Relaxed structures: amorphous Sn76Zr24 oxide

A learned potential made each cell by melting and quenching, and DFT then relaxed it at 0 K.

A cell of the glass, with its volume free (O66Sn25Zr8), relaxed in r2SCAN+rVV10:
99
Lattice="10.8769 0 0 0 10.8769 0 0 0 10.8769" pbc="T T T"
O 3.597 7.013 0.16
O 8.18 9.208 0.158
O 3.049 3.866 0.291
O 8.483 3.952 0.437
O 9.317 6.894 0.386
O 8.953 1.294 0.5
O 0.59 1.851 0.535
O 5.671 8.587 0.459
Zr 1.676 0.098 0.667
O 10.694 9.797 0.754
O 0.479 4.327 0.948
O 5.884 2.363 1.272
O 3.544 1.087 1.389
O 5.258 4.98 1.424
Zr 7.463 7.503 1.479
Sn 9.951 2.815 1.618
O 2.502 9.235 1.687
O 6.814 10.717 1.686
Sn 4.24 8.27 1.795
Zr 8.92 10.467 1.798
Sn 7.007 4.01 1.854
Sn 2.105 4.043 2.126
Sn 5.256 0.814 2.539
O 7.918 5.856 2.47
O 1.105 0.137 2.645
O 3.268 6.831 2.822
O 5.783 7.312 2.76
O 9.569 1.097 2.92
O 8.793 8.638 2.889
O 8.595 3.443 3.033
O 0.689 2.921 3.19
O 4.458 9.908 3.163
O 3.678 3.746 3.273
Sn 4.742 5.527 3.419
O 1.531 5.325 3.632
Sn 2.442 9.941 3.651
O 0.856 8.23 3.834
O 6.317 4.428 3.891
Sn 0.259 1.082 4.189
O 5.234 1.666 4.277
O 10.081 5.728 4.321
Sn 8.169 5.11 4.415
Sn 9.818 7.926 4.53
Sn 2.184 6.954 4.59
O 2.296 0.834 4.742
Sn 0.53 4.222 4.92
O 10.454 10.269 4.998
O 3.889 6.025 5.228
O 3.039 8.729 5.17
O 8.139 6.992 5.346
Sn 3.753 2.202 5.446
O 10.513 2.485 5.451
O 2.278 3.584 5.818
O 5.83 10.141 5.827
O 8.063 3.968 6.082
Sn 4.691 8.679 6.269
O 10.657 7.922 6.433
O 4.784 3.796 6.57
O 1.808 6.384 6.594
O 5.745 7.109 6.604
O 8.424 9.297 6.627
O 10.611 4.685 6.739
O 6.69 1.865 6.894
Sn 3.289 5.031 7.018
Zr 10.469 9.985 7.013
O 4.011 1.19 7.118
Sn 9.555 2.972 7.136
O 9.18 0.896 7.226
Zr 7.146 10.834 7.166
Zr 7.535 7.541 7.334
O 1.357 10.66 7.413
Zr 6.546 3.622 7.614
Sn 0.108 6.361 7.8
O 3.699 9.084 7.951
O 7.427 5.549 8.221
Sn 3.011 0.177 8.429
O 6.552 9.094 8.445
O 2.16 4.401 8.534
O 4.03 6.28 8.613
O 10.812 2.294 8.722
O 9.264 7.304 8.655
O 8.337 3.085 8.751
O 9.99 10.147 9.08
O 7.379 0.547 9.219
O 0.937 7.598 9.223
O 10.504 5.009 9.308
Sn 9.239 1.198 9.427
Sn 2.906 7.904 9.378
O 5.318 3.699 9.54
O 4.82 0.41 9.841
O 2.534 1.664 9.768
Zr 1.146 3.485 9.909
Sn 8.617 5.444 9.92
O 2.408 9.791 10.007
Sn 10.026 8.486 10.24
Sn 6.417 10.077 10.288
Sn 4.896 5.532 10.38
Sn 4.336 2.238 10.706
O 6.815 6.246 10.684

A cell of the glass, with its volume free (O66Sn25Zr8), relaxed in r2SCAN+rVV10:
99
Lattice="10.8207 0 0 0 10.8207 0 0 0 10.8207" pbc="T T T"
Sn 1.894 9.966 0.05
O 0.161 3.074 0.06
Sn 10.444 4.993 0.124
O 3.926 6.151 0.125
Sn 4.951 9.502 0.14
Sn 2.085 2.473 0.153
Sn 5.972 1.754 0.48
O 7.907 2.322 0.782
Sn 9.966 1.359 0.94
O 5.025 3.523 0.885
O 1.623 8.263 1.014
O 3.498 10.618 1.104
O 1.156 0.759 1.211
O 6.458 10.58 1.218
O 7.053 7.608 1.275
O 8.91 5.253 1.496
Zr 2.297 6.514 1.48
Zr 5.497 6.292 1.554
Sn 8.151 9.275 1.608
O 4.359 8.116 1.775
O 2.674 2.76 2.012
O 0.548 5.479 2.008
O 9.37 10.684 2.042
O 4.932 1.527 2.298
Sn 8.073 3.629 2.32
O 9.934 2.596 2.552
O 6.488 4.874 2.628
O 3.898 5.359 2.574
Zr 2.882 0.86 2.935
Zr 4.734 3.615 2.995
O 8.887 7.677 3.13
Sn 9.89 5.957 3.254
O 7.12 9.518 3.367
O 6.892 2.467 3.473
O 2.045 9.801 3.474
Zr 6.151 0.421 3.562
O 2.167 6.991 3.578
Sn 3.626 8.444 3.728
O 4.427 10.362 3.932
O 8.939 4.26 4.107
O 5.39 7.224 4.199
O 1.217 1.22 4.343
O 3.724 2.366 4.365
Sn 7.314 7.87 4.414
Sn 10.733 2.772 4.458
O 1.293 4.19 4.691
O 9.737 10.237 4.666
O 10.302 6.238 5.14
Sn 0.832 10.08 5.058
O 5.671 4.166 5.152
O 6.917 0.88 5.392
Zr 7.445 3.091 5.45
O 9.255 2.029 5.554
O 3.24 8.08 5.636
O 7.424 6.343 5.655
Zr 1.567 6.619 5.745
O 0.649 8.311 5.777
Sn 2.807 3.321 5.876
O 7.61 9.004 6.03
Sn 8.655 0.073 6.138
O 3.338 5.253 6.113
Sn 5.296 5.911 6.122
O 2.25 10.407 6.709
O 1.105 2.697 6.777
O 8.378 4.41 6.898
Sn 9.164 6.359 6.879
O 10.466 0.124 7.319
O 3.657 2.036 7.268
O 6.956 2.338 7.348
O 5.128 7.581 7.259
O 5.13 10.186 7.416
O 0.198 5.828 7.508
Sn 3.463 8.878 7.497
Sn 1.436 1.061 7.762
O 2.256 7.313 7.811
Sn 6.652 8.777 7.823
O 9.847 8.123 7.926
Sn 5.336 1.307 8.012
O 5.553 4.905 8.01
O 7.888 10.454 8.057
O 7.638 6.948 8.23
Sn 7.35 4.004 8.555
Sn 0.642 7.192 8.985
Sn 9.652 9.894 8.993
O 5.947 2.875 9.512
O 0.7 9.234 9.463
O 2.053 0.913 9.618
O 3.034 3.493 9.602
O 3.423 9.207 9.6
O 8.756 4.802 9.668
O 6.167 8.437 9.772
O 5.234 0.527 9.887
O 9.876 0.812 9.894
Sn 4.632 4.6 9.891
Zr 7.892 6.91 10.246
O 1.4 5.779 10.352
O 9.947 6.868 10.397
O 8.627 8.982 10.499
O 6.376 5.545 10.587

A cell of the glass, with its volume free (O66Sn25Zr8), relaxed in r2SCAN+rVV10:
99
Lattice="10.7367 0 0 0 10.7367 0 0 0 10.7367" pbc="T T T"
Zr 1.9 2.506 0.388
O 8.89 8.627 0.417
O 4.347 5.816 0.569
O 3.893 8.952 0.597
O 7.732 5.907 0.737
O 6.91 1.145 0.91
O 0.564 3.802 0.89
Sn 9.552 4.723 0.978
O 4.237 0.691 1.114
O 10.374 6.619 1.203
O 1.161 8.893 1.22
Sn 8.091 10.313 1.167
O 3.534 3.168 1.494
O 8.577 3.037 1.599
Sn 5.39 2.314 1.711
O 1.544 1.118 1.914
O 2.45 6.701 2.005
Zr 8.327 7.293 2.177
Zr 2.958 9.918 2.205
O 5.747 4.303 2.257
Sn 3.43 5.055 2.259
O 7.246 9.004 2.535
O 9.014 0.385 2.817
Sn 0.889 7.564 2.776
O 9.165 5.484 2.882
O 9.769 8.349 3.235
O 4.499 9.075 3.19
O 6.294 1.524 3.424
O 2.079 4.048 3.496
Sn 1.455 2.11 3.625
Sn 8.317 2.178 3.556
O 6.898 6.701 3.718
O 1.79 9.138 3.744
O 3.097 0.674 3.978
O 4.143 5.648 4.051
O 10.262 3.025 4.169
Sn 6.049 4.877 4.17
Zr 6.079 8.597 4.221
O 4.533 3.09 4.385
O 0.677 6.335 4.372
O 7.783 3.911 4.462
Sn 9.523 9.956 4.476
O 0.373 0.611 4.645
Zr 9.693 5.035 4.714
Sn 4.824 1.234 4.981
Sn 3.181 4.211 5.33
O 8.7 1.205 5.375
O 7.817 9.481 5.353
O 5.401 10.14 5.415
O 1.796 2.595 5.573
Sn 1.802 10.195 5.552
O 0.058 9.048 5.851
O 5.531 4.781 6.102
O 9.585 6.501 6.095
O 5.303 7.657 6.133
Sn 0.882 7.195 6.23
Zr 10.497 2.269 6.355
O 2.219 5.513 6.415
O 2.553 8.503 6.405
O 6.088 1.701 6.511
O 3.425 0.379 6.621
O 9.448 4.026 6.654
Zr 7.634 0.269 7.048
Sn 4.451 9.266 7.014
O 0.959 0.581 7.199
O 3.749 3.195 7.218
Sn 5.617 6.18 7.48
O 7.535 6.699 7.748
O 9.38 1.375 7.82
O 0.982 3.247 7.884
O 6.266 9.653 7.934
Sn 2.464 1.787 8.013
Sn 9.239 5.582 7.96
O 0.48 6.173 7.99
Sn 5.498 2.713 8.171
O 8.778 9.72 8.298
Sn 2.086 5.015 8.448
O 3.794 6.21 8.383
O 6.128 4.561 8.659
O 7.068 1.606 8.786
Sn 10.485 0.083 8.93
O 3.842 9.119 8.903
O 0.689 9.12 9.04
O 4.283 1.283 9.067
Zr 7.675 8.307 9.221
O 9.333 6.979 9.43
O 5.845 7.1 9.63
O 1.434 1.108 9.696
O 2.828 3.62 9.656
O 8.97 4.106 9.782
O 1.871 6.585 10.03
Sn 3.721 7.375 10.113
Sn 4.867 10.39 10.188
Sn 8.055 2.318 10.375
Sn 0.262 7.811 10.408
O 6.649 9.596 10.537
O 9.333 0.714 10.573
Sn 6.091 5.208 10.64
O 6.096 3.205 10.688

A cell of the glass, with its volume free (O68Sn26Zr8), relaxed in r2SCAN+rVV10:
102
Lattice="10.8324 0 0 0 10.8324 0 0 0 10.8324" pbc="T T T"
O 3.858 4.446 0.003
O 8.098 4.196 0.505
O 5.801 5.844 0.668
Sn 2.3 9.078 0.682
Sn 4.655 1.468 0.979
O 2.794 2.236 1.029
O 0.494 8.123 1.008
O 6.208 8.436 1.028
O 6.381 0.468 1.064
O 8.553 1.48 1.06
O 9.027 9.652 1.055
O 3.932 10.324 1.145
O 1.752 5.482 1.323
Sn 3.722 6.05 1.303
O 9.007 7.053 1.414
Sn 9.509 3.145 1.548
O 1.272 10.53 1.846
Sn 7.13 6.735 1.871
O 3.142 7.84 2.311
Zr 0.193 6.445 2.391
O 5.69 2.583 2.458
O 10.101 4.734 2.517
Sn 4.972 9.218 2.478
Sn 10.327 9.799 2.474
O 0.046 2.056 2.636
Zr 7.316 1.252 2.749
Sn 1.917 1.486 2.692
O 4.316 5.174 3.038
O 5.845 7.608 3.343
O 6.403 10.316 3.317
O 3.792 1.223 3.365
O 8.521 2.836 3.401
O 7.171 5.477 3.45
O 9.241 0.196 3.709
Sn 4.307 3.2 3.834
O 0.345 8.472 3.769
O 2.312 3.418 3.866
O 1.607 6.223 3.928
O 3.546 9.634 3.856
O 9.735 6.356 4.185
Zr 8.77 4.614 4.425
Sn 2.365 8.084 4.379
O 1.363 0.738 4.544
Sn 5.462 6.056 4.533
Sn 10.345 1.664 4.639
O 8.3 8.595 4.571
O 7.04 1.334 5.036
O 10.531 3.646 5.022
Sn 7.138 10.078 5.149
O 5.463 4.135 5.153
Sn 3.36 0.213 5.319
Zr 1.435 4.679 5.346
O 3.786 7.007 5.331
Sn 9.857 7.784 5.526
O 4.239 2.094 5.749
O 5.212 10.191 5.836
O 2.341 9.372 6.012
O 7.889 4.043 6.123
O 0.545 6.408 6.283
O 5.966 6.593 6.423
O 9.616 1.396 6.503
O 1.448 2.72 6.507
Zr 6.479 2.733 6.488
O 10.557 9.355 6.519
O 2.979 4.853 6.763
O 8.999 6.844 7.112
O 7.548 9.755 7.066
Sn 3.892 6.716 7.365
O 3.375 0.479 7.513
Sn 3.226 2.801 7.462
Sn 9.348 10.467 7.644
Sn 5.334 10.511 7.801
Sn 7.257 6.519 7.905
O 6.625 1.28 7.971
Sn 0.067 2.344 7.999
O 5.011 3.495 8.031
O 10.365 4.291 8.031
O 2.181 7.557 7.972
Zr 1.629 9.578 8.005
O 4.745 8.55 8.082
O 0.308 0.371 8.33
Sn 0.36 6.445 8.306
O 7.326 4.688 8.754
O 5.211 6.216 8.897
O 1.966 2.596 9.044
O 10.784 8.435 8.981
O 9.003 2.219 9.142
O 1.683 5.389 9.319
O 7.426 7.696 9.543
O 8.675 10.221 9.489
Sn 9.124 4.263 9.634
O 5.814 10.275 9.705
O 9.749 6.233 9.761
O 2.378 9.907 9.768
Sn 5.619 4.375 9.884
Sn 5.464 8.236 9.988
Zr 7.487 0.915 10.129
O 5.769 2.425 10.406
Sn 9.387 8.224 10.482
Zr 1.849 3.98 10.594
O 3.662 7.618 10.743
O 10.731 3.483 10.823

A cell of the glass, with its volume free (O66Sn25Zr8), relaxed in r2SCAN+rVV10:
99
Lattice="10.9068 0 0 0 10.9068 0 0 0 10.9068" pbc="T T T"
Sn 1.827 5.613 0.162
O 8.435 5.114 0.298
O 2.758 9.768 0.261
O 1.544 1.347 0.396
O 3.49 6.711 0.498
Sn 8.463 0.679 0.608
Zr 10.034 3.978 0.813
Sn 7.156 8.378 0.76
O 5.406 9.275 0.819
O 6.782 1.602 1.09
O 2.897 4.23 1.23
O 0.192 5.947 1.173
O 6.369 6.436 1.172
Sn 0.701 10.585 1.283
O 4.01 1.647 1.404
Sn 4.707 5.22 1.402
O 0.728 8.696 1.643
O 7.906 9.996 1.714
O 8.602 7.403 1.75
Sn 2.234 2.454 2.102
O 9.842 0.67 2.294
O 0.341 3.083 2.308
Sn 7.852 5.516 2.399
O 8.795 3.614 2.455
O 6.153 4.215 2.51
Sn 10.483 7.49 2.583
Sn 5.653 1.593 2.676
O 1.723 0.434 2.88
O 4.208 5.69 3.275
O 9.666 5.873 3.411
Sn 8.598 10.409 3.606
O 4.66 0.051 3.731
O 7.482 1.261 3.838
Zr 9.902 2.45 3.771
O 3.02 2.463 3.904
O 3.911 8.244 4.027
O 9.536 8.678 4.116
O 7.073 6.216 4.208
O 0.912 7.206 4.159
O 7.101 9.184 4.195
O 1.762 4.795 4.261
O 5.428 2.686 4.397
Sn 5.58 4.777 4.506
Sn 2.851 6.638 4.478
Sn 2.812 0.414 4.606
O 0.733 2.241 4.947
O 9.614 0.643 4.962
Sn 10.903 5.484 4.992
Sn 5.265 9.357 4.953
O 9.597 3.897 5.205
Zr 8.14 7.763 5.429
Sn 6.744 1.894 5.735
O 3.928 5.131 5.75
Zr 2.398 3.347 5.775
O 1.316 10.463 5.882
O 6.798 4.12 5.95
O 9.435 6.328 6.139
O 6.118 0.002 6.187
O 3.362 1.539 6.201
O 3.73 9.887 6.186
O 6.18 7.941 6.26
Sn 0.046 1.005 6.422
O 2.479 7.281 6.432
O 1.072 4.866 6.652
O 8.387 2.3 6.81
Zr 8.44 4.639 6.963
O 8.457 8.981 7.229
O 5.583 2.167 7.358
O 1.174 2.322 7.442
Zr 2.077 9.141 7.459
Sn 4.533 0.406 7.571
Sn 3.345 6.012 7.735
O 3.09 3.899 7.989
O 10.024 0.659 8.126
O 7.702 6.259 8.114
Zr 6.706 8.401 8.192
O 5.18 5.446 8.274
O 0.339 8.995 8.322
O 9.77 3.87 8.393
Sn 0.892 3.989 8.466
O 2.807 10.739 8.608
Sn 5.024 3.473 8.748
O 3.357 7.904 8.696
O 5.365 9.798 8.73
Sn 8.624 2.122 8.795
O 7.2 3.685 8.86
Sn 9.529 9.766 8.94
O 1.724 5.843 9.081
O 4.483 1.658 9.438
O 7.908 0.375 9.539
O 5.919 7.409 9.846
Zr 6.926 5.564 9.87
O 8.156 8.57 9.868
Sn 4.163 8.443 10.44
O 0.808 3.881 10.466
Sn 3.286 0.651 10.561
O 5.335 4.358 10.6
O 9.336 2.353 10.704
O 10.132 10.466 10.797

A cell of the glass, with its volume free (O66Sn25Zr8), relaxed in r2SCAN+rVV10:
99
Lattice="10.8863 0 0 0 10.8863 0 0 0 10.8863" pbc="T T T"
Zr 0.152 3.733 -0.001
Zr 2.466 6.483 0.264
O 0.912 7.99 0.458
O 9.366 8.699 0.472
O 6.718 1.267 0.622
Sn 5.2 4.464 0.633
O 1.354 2.403 0.665
O 8.359 6.1 0.67
O 1.037 10.546 0.853
Sn 7.783 9.886 0.96
O 5.736 6.496 1.083
Sn 10.174 6.949 1.167
O 0.558 5.285 1.502
Sn 8.063 2.426 1.606
O 3.511 5.189 1.571
O 7.029 4.173 1.692
Sn 4.965 0.896 1.761
O 9.903 3.117 1.859
O 3.019 0.565 2.101
O 4.811 2.862 2.089
O 8.801 0.228 2.201
O 2.644 7.533 2.249
Zr 7.328 6.209 2.413
O 7.453 8.263 2.37
Zr 1.76 9.362 2.372
O 6.097 10.415 2.556
O 9.392 6.187 2.957
O 10.758 8.493 2.996
Sn 10.695 4.252 3.23
Zr 3.922 6.241 3.289
O 0.67 0.19 3.495
O 7.188 2.18 3.468
O 5.872 5.408 3.605
O 4.94 7.943 3.787
Sn 9.784 10.263 3.772
O 1.349 3.111 3.884
Sn 5.442 3.438 3.89
Zr 2.24 1.338 3.99
Sn 6.498 9.137 4.022
O 2.809 9.857 4.072
O 0.679 5.741 4.208
O 4.353 1.646 4.414
O 3.655 4.423 4.367
O 9.272 3.581 4.627
Sn 10.238 7.207 4.706
O 8.365 9.077 4.679
O 2.921 6.794 5.069
O 9.329 0.554 5.37
Sn 7.917 2.046 5.401
Sn 3.61 8.633 5.381
O 8.759 6.206 5.529
O 10.759 9.016 5.495
Zr 2.065 4.89 5.578
O 6.188 3.227 5.708
O 5.486 9.294 5.811
O 6.55 0.683 6.085
O 2.476 1.553 6.113
Sn 4.741 1.742 6.424
O 0.524 3.605 6.449
Sn 9.584 4.561 6.392
O 0.394 6.243 6.554
O 2.57 9.192 6.915
Sn 9.662 9.837 6.902
O 8.644 2.824 7.171
O 2.919 4.776 7.276
Sn 1.053 1.976 7.51
Sn 6.236 10.097 7.603
O 7.986 9.283 7.669
O 10.477 0.562 7.781
O 4.666 0.398 7.991
O 4.858 2.992 8.003
O 9.299 5.381 8.142
O 5.027 8.578 8.414
Sn 0.128 6.674 8.46
O 10.491 8.654 8.492
O 7.161 0.973 8.751
Sn 3.043 8.889 8.781
O 2.45 2.095 8.914
Sn 9.047 1.702 8.973
O 10.788 2.783 9.005
Sn 3.36 4.058 9.004
O 1.98 7.172 9.043
O 6.916 6.569 9.221
O 1.782 10.355 9.38
Sn 5.583 1.875 9.583
Zr 8.083 5.166 9.775
O 6.467 3.818 9.983
O 1.765 4.765 10.043
O 4.244 5.692 9.982
O 10.308 5.944 10.193
Sn 5.563 7.588 10.19
O 9.353 0.157 10.265
Sn 10.832 9.654 10.281
O 8.872 3.073 10.531
O 6.479 9.344 10.538
O 4.116 2.998 10.577
O 4.357 0.484 10.714
Sn 2.376 0.971 10.734
O 3.66 8.228 10.671
